Relaxed point defects in NbNi4As2 (P42/mnm)

Each is one defect in a periodic cell, named by the atoms that it adds and removes. Nearby atoms may have rearranged, and its site needn't be the most stable one. Unless it was free, the lattice is the bulk crystal's, which may come from another functional.

One interstitial C atom (As16CNb8Ni32), relaxed in r2SCAN with the lattice free:
57
Lattice="-6.9199 -6.9199 0 -7.0343 7.0342 0 6.9771 -0.0572 -7.3876" pbc="T T T"
Ni 1.133 -2.882 -7.358
As -1.932 -1.937 -7.383
Ni 2.914 -1.135 -7.376
Ni -2.876 1.127 -7.358
Ni -1.13 2.908 -7.376
Nb 0.019 0.014 -7.296
As -1.645 -5.32 -5.538
Nb -3.446 -3.452 -5.538
Ni -0.585 -2.359 -5.538
As -5.314 -1.65 -5.538
As 1.558 -1.517 -5.538
Ni -2.354 -0.591 -5.538
Ni 4.665 -0.604 -5.538
C -6.682 0.347 -5.538
Ni -4.727 0.588 -5.538
Ni 2.391 0.623 -5.538
As -1.511 1.552 -5.538
Ni -6.441 2.302 -5.538
Ni 0.628 2.385 -5.538
Nb -3.497 3.532 -5.538
Ni -0.598 4.659 -5.538
Nb 0.019 0.014 -3.78
Ni -2.836 -5.84 -3.653
As -4.963 -4.969 -3.674
Ni -1.088 -4.072 -3.683
Ni -5.834 -2.841 -3.653
As -1.932 -1.937 -3.693
Ni -4.066 -1.093 -3.683
Ni -2.876 1.127 -3.718
As -4.932 2.097 -3.677
Ni -1.13 2.908 -3.7
Ni -5.902 4.153 -3.718
As -1.999 5.03 -3.688
Ni -4.121 5.899 -3.7
Nb -6.959 0.07 -3.526
Ni -2.346 -0.585 -1.856
Ni -4.614 0.655 -1.865
As -1.537 1.559 -1.871
Ni -6.374 2.415 -1.865
Ni -7.614 4.683 -1.856
As -5.47 5.492 -1.871
Ni -6.317 -4.562 -1.823
Nb -3.434 -3.439 -1.843
Ni -7.556 -2.295 -1.832
As -5.413 -1.485 -1.817
Ni -9.323 -0.528 -1.832
Ni -11.591 0.712 -1.823
As -8.514 1.616 -1.817
Nb -3.491 3.538 -1.845
Nb 0.018 0.013 -0.162
As -4.875 -4.88 -0.012
Ni -8.065 -4.015 -0.005
Ni -11.043 -1.036 -0.005
Ni -2.893 1.137 -0.035
As -5.021 2.008 -0.015
Ni -5.892 4.136 -0.035
As -8.976 5.087 -0.001
